Relaxed structures: Pnma TiSi(210) on Pmc21 AlGaN2(110) [wurtzite (10-10)]

2 cells of TiSi(210) on 3 of AlGaN2(110), with [001] along [001]; the film is strained by +2.0% and −3.3% in the plane and +0.1% along its normal. The learned potential PET-MAD placed the film on the substrate, for up to three pairs of terminations. DFT then relaxed up to 6 Å on each side of the interface, with the rest of the substrate held and the rest of the film rigid, and the same atoms of each slab alone.

The interface (42 Al, 42 Ga, 84 N, 40 Si and 40 Ti atoms), relaxed in r2SCAN+rVV10:
248
Lattice="5.0877 0 0 0 18.8329 0 0 0 43.2" pbc="T T F"
N 0.664 0.733 6.778
N 0.598 3.94 6.776
N 0.664 7.01 6.778
N 0.598 10.217 6.776
N 0.664 13.288 6.778
N 0.598 16.495 6.776
Al 2.41 0.768 7
Ga 2.391 3.917 7
Al 2.41 7.046 7
Ga 2.391 10.195 7
Al 2.41 13.323 7
Ga 2.391 16.472 7
Ga 0.029 2.321 7.552
Al 0.021 5.492 7.559
N 3.219 5.51 7.591
Ga 0.029 8.599 7.552
Al 0.021 11.77 7.559
N 3.219 11.788 7.591
Ga 0.029 14.876 7.552
Al 0.021 18.048 7.559
N 3.219 18.065 7.591
N 3.162 2.312 7.653
N 3.162 8.59 7.653
N 3.162 14.867 7.653
N 0.578 5.511 9.432
N 0.578 11.789 9.432
N 0.578 18.067 9.432
N 0.655 2.307 9.473
Al 2.534 2.336 9.493
Ga 2.524 5.49 9.493
N 0.655 8.585 9.473
Al 2.534 8.614 9.493
Ga 2.524 11.767 9.493
N 0.655 14.862 9.473
Al 2.534 14.892 9.493
Ga 2.524 18.045 9.493
Al 0.013 0.778 10.344
N 3.203 0.804 10.334
Ga 0.016 3.901 10.346
Al 0.013 7.056 10.344
N 3.203 7.082 10.334
Ga 0.016 10.179 10.346
Al 0.013 13.334 10.344
N 3.203 13.359 10.334
Ga 0.016 16.456 10.346
N 3.137 3.882 10.37
N 3.137 10.16 10.37
N 3.137 16.437 10.37
N 0.58 0.807 12.149
N 0.58 7.085 12.149
N 0.58 13.362 12.149
Ga 2.542 0.782 12.164
N 0.655 3.876 12.189
Al 2.544 3.909 12.171
Ga 2.542 7.059 12.164
N 0.655 10.154 12.189
Al 2.544 10.186 12.171
Ga 2.542 13.337 12.164
N 0.655 16.431 12.189
Al 2.544 16.464 12.171
Al 0 2.348 13.072
N 3.199 2.38 13.054
N 3.124 5.449 13.094
Ga 5.086 5.475 13.08
Al 0 8.626 13.072
N 3.199 8.658 13.054
N 3.124 11.727 13.094
Ga 5.086 11.752 13.08
Al 0 14.903 13.072
N 3.199 14.936 13.054
N 3.124 18.005 13.094
Ga 5.086 18.03 13.08
N 0.58 2.379 14.869
Ga 2.542 2.354 14.883
N 0.655 5.448 14.909
Al 2.544 5.481 14.89
Ga 2.542 8.632 14.883
N 0.58 8.657 14.869
N 0.655 11.726 14.909
Al 2.544 11.758 14.89
N 0.58 14.934 14.869
Ga 2.542 14.909 14.883
N 0.655 18.003 14.909
Al 2.544 18.036 14.89
N 3.124 0.744 15.814
Ga 5.086 0.769 15.799
Al 0 3.92 15.792
N 3.199 3.952 15.774
N 3.124 7.022 15.814
Ga 5.086 7.047 15.799
Al 0 10.198 15.792
N 3.199 10.23 15.774
N 3.124 13.299 15.814
Ga 5.086 13.324 15.799
Al 0 16.475 15.792
N 3.199 16.508 15.774
N 0.655 0.743 17.629
Al 2.544 0.775 17.61
Ga 2.542 3.926 17.603
N 0.58 3.951 17.589
N 0.655 7.02 17.629
Al 2.544 7.053 17.61
N 0.58 10.229 17.589
Ga 2.542 10.204 17.603
N 0.655 13.298 17.629
Al 2.544 13.33 17.61
N 0.58 16.506 17.589
Ga 2.542 16.481 17.603
N 3.124 2.316 18.534
Ga 5.086 2.341 18.519
Al 0 5.492 18.512
N 3.199 5.524 18.494
N 3.124 8.594 18.534
Ga 5.086 8.619 18.519
Al 0 11.77 18.512
N 3.199 11.802 18.494
N 3.124 14.871 18.534
Ga 5.086 14.896 18.519
Al 0 18.047 18.512
N 3.199 18.08 18.494
N 0.652 2.31 20.348
Al 2.542 2.339 20.325
N 0.579 5.518 20.296
Ga 2.534 5.518 20.314
Al 2.553 8.628 20.342
N 0.588 11.786 20.31
Ga 2.545 11.763 20.322
N 0.648 14.871 20.338
Al 2.535 14.916 20.32
N 0.587 18.075 20.317
Ga 2.55 18.054 20.335
N 0.657 8.599 20.361
Al 0.012 0.781 21.245
N 3.21 0.824 21.225
N 3.116 3.898 21.203
Ga 5.064 3.915 21.21
Al 5.082 7.049 21.226
N 3.195 7.097 21.218
Al 5.076 13.335 21.207
N 3.193 13.378 21.168
Ga 5.075 16.462 21.239
Ga 0.016 10.196 21.268
N 3.146 10.172 21.271
N 3.119 16.444 21.258
N 0.632 3.884 23.03
Al 2.51 3.954 22.97
N 0.593 7.028 23.014
N 0.571 13.36 22.99
Ga 2.514 13.379 22.965
N 0.633 0.819 23.062
Ga 2.594 0.774 23.078
Ga 2.556 7.107 23.086
N 0.716 10.168 23.127
Al 2.61 10.175 23.095
N 0.653 16.405 23.062
Al 2.551 16.487 23.089
N 3.196 2.453 23.869
N 3.093 5.453 23.908
Al 0.025 8.595 23.882
N 3.291 8.666 23.949
N 3.145 11.799 23.894
N 3.162 14.928 23.92
Al 5.043 14.866 23.932
N 3.219 18.016 23.935
Al 0.017 2.368 23.97
Ga 5.051 5.429 24.005
Ga 0.026 18.026 23.962
Ga 0.066 11.785 24.076
Si 2.676 2.89 25.573
Si 2.693 12.321 25.589
Ti 2.72 5.433 25.897
Ti 2.738 14.849 25.905
Si 1.403 7.722 25.95
Si 1.429 17.111 25.951
Ti 1.364 0.739 26.222
Ti 1.353 10.174 26.22
Ti 3.836 8.209 26.448
Ti 3.847 17.617 26.45
Si 0.049 5.951 26.538
Si 0.063 15.346 26.528
Si 4.019 1.261 26.615
Ti 0.276 3.412 26.611
Si 4.008 10.674 26.647
Ti 0.271 12.82 26.611
Si 2.623 0.359 28.338
Si 1.521 5.066 28.261
Si 2.611 9.774 28.342
Si 1.523 14.481 28.263
Ti 2.712 2.863 28.437
Ti 2.708 12.278 28.444
Ti 1.375 7.561 28.503
Ti 1.376 16.975 28.502
Ti 0.157 0.875 28.925
Ti 3.96 5.587 28.903
Ti 0.153 10.293 28.936
Ti 3.963 15.005 28.905
Si 0.069 3.38 29.1
Si 4.036 8.067 29.066
Si 0.069 12.797 29.104
Si 4.038 17.485 29.067
Si 1.53 2.458 30.72
Si 2.611 7.16 30.727
Si 1.529 11.875 30.724
Si 2.611 16.576 30.728
Ti 2.693 0.235 30.877
Ti 1.433 4.943 30.877
Ti 2.693 9.652 30.877
Ti 1.433 14.359 30.877
Ti 3.975 2.989 31.344
Ti 0.152 7.696 31.345
Ti 3.975 12.405 31.344
Ti 0.152 17.113 31.345
Si 0.06 0.765 31.5
Si 4.069 5.473 31.5
Si 0.06 10.182 31.5
Si 4.069 14.889 31.5
Si 2.573 4.601 33.114
Si 1.554 9.31 33.116
Si 2.573 14.018 33.114
Si 1.554 18.727 33.116
Ti 1.408 2.372 33.307
Ti 2.715 7.079 33.307
Ti 1.408 11.788 33.307
Ti 2.715 16.496 33.307
Ti 3.989 0.421 33.797
Ti 0.138 5.129 33.798
Ti 3.989 9.838 33.797
Ti 0.138 14.546 33.798
Si 4.001 2.909 33.89
Si 0.126 7.618 33.891
Si 4.001 12.326 33.89
Si 0.126 17.034 33.891
Ti 2.698 4.557 35.621
Ti 1.429 9.265 35.622
Ti 2.698 13.973 35.621
Ti 1.429 18.681 35.622
Si 2.667 2.05 35.779
Si 1.458 6.758 35.782
Si 2.667 11.467 35.779
Si 1.458 16.174 35.782
Ti 0.18 2.589 36.009
Ti 3.945 7.296 36.009
Ti 0.18 12.006 36.009
Ti 3.945 16.713 36.009
Si 4.082 0.321 36.488
Si 0.044 5.03 36.49
Si 4.082 9.738 36.488
Si 0.044 14.447 36.49

The strained slab of Pnma TiSi(210) alone (40 Si and 40 Ti atoms), relaxed in r2SCAN+rVV10:
80
Lattice="5.0877 0 0 0 18.8329 0 0 0 24" pbc="T T F"
Si 2.579 2.986 6.637
Si 1.539 7.694 6.637
Si 2.579 12.402 6.637
Si 1.539 17.11 6.637
Ti 1.394 0.722 7.089
Ti 2.725 5.43 7.089
Ti 1.394 10.139 7.089
Ti 2.725 14.847 7.089
Si 4.004 1.251 7.3
Si 0.114 5.959 7.3
Si 4.004 10.667 7.3
Si 0.114 15.376 7.3
Ti 0.149 3.458 7.478
Ti 3.969 8.166 7.478
Ti 0.149 12.875 7.478
Ti 3.969 17.583 7.478
Si 2.677 0.373 9.196
Si 1.441 5.082 9.196
Si 2.677 9.79 9.196
Si 1.44 14.498 9.196
Ti 2.689 2.871 9.325
Ti 1.429 7.579 9.325
Ti 2.689 12.287 9.325
Ti 1.429 16.995 9.325
Ti 0.179 0.897 9.785
Ti 3.94 5.606 9.785
Ti 0.179 10.314 9.785
Ti 3.939 15.022 9.785
Si 0.038 3.383 9.992
Si 4.08 8.092 9.993
Si 0.038 12.8 9.992
Si 4.08 17.508 9.993
Si 1.519 2.486 11.607
Si 2.6 7.194 11.607
Si 1.519 11.902 11.607
Si 2.599 16.61 11.607
Ti 2.689 0.271 11.765
Ti 1.429 4.978 11.765
Ti 2.689 9.687 11.765
Ti 1.429 14.395 11.765
Ti 3.971 3.024 12.232
Ti 0.148 7.732 12.233
Ti 3.971 12.441 12.232
Ti 0.148 17.148 12.233
Si 0.056 0.801 12.388
Si 4.065 5.508 12.388
Si 0.056 10.217 12.388
Si 4.065 14.925 12.388
Si 2.568 4.637 14.003
Si 1.55 9.346 14.004
Si 2.568 14.053 14.003
Si 1.55 18.763 14.004
Ti 1.404 2.407 14.195
Ti 2.711 7.115 14.195
Ti 1.404 11.824 14.195
Ti 2.711 16.531 14.195
Ti 3.985 0.457 14.685
Ti 0.134 5.165 14.686
Ti 3.985 9.874 14.685
Ti 0.134 14.581 14.686
Si 3.997 2.945 14.778
Si 0.122 7.653 14.779
Si 3.997 12.361 14.778
Si 0.122 17.07 14.779
Ti 2.694 4.593 16.509
Ti 1.425 9.301 16.511
Ti 2.694 14.009 16.509
Ti 1.425 18.717 16.511
Si 2.663 2.086 16.667
Si 1.454 6.794 16.67
Si 2.663 11.502 16.667
Si 1.454 16.21 16.67
Ti 0.175 2.625 16.897
Ti 3.941 7.332 16.897
Ti 0.175 12.041 16.897
Ti 3.941 16.748 16.897
Si 4.078 0.357 17.376
Si 0.04 5.066 17.379
Si 4.078 9.773 17.376
Si 0.04 14.483 17.379
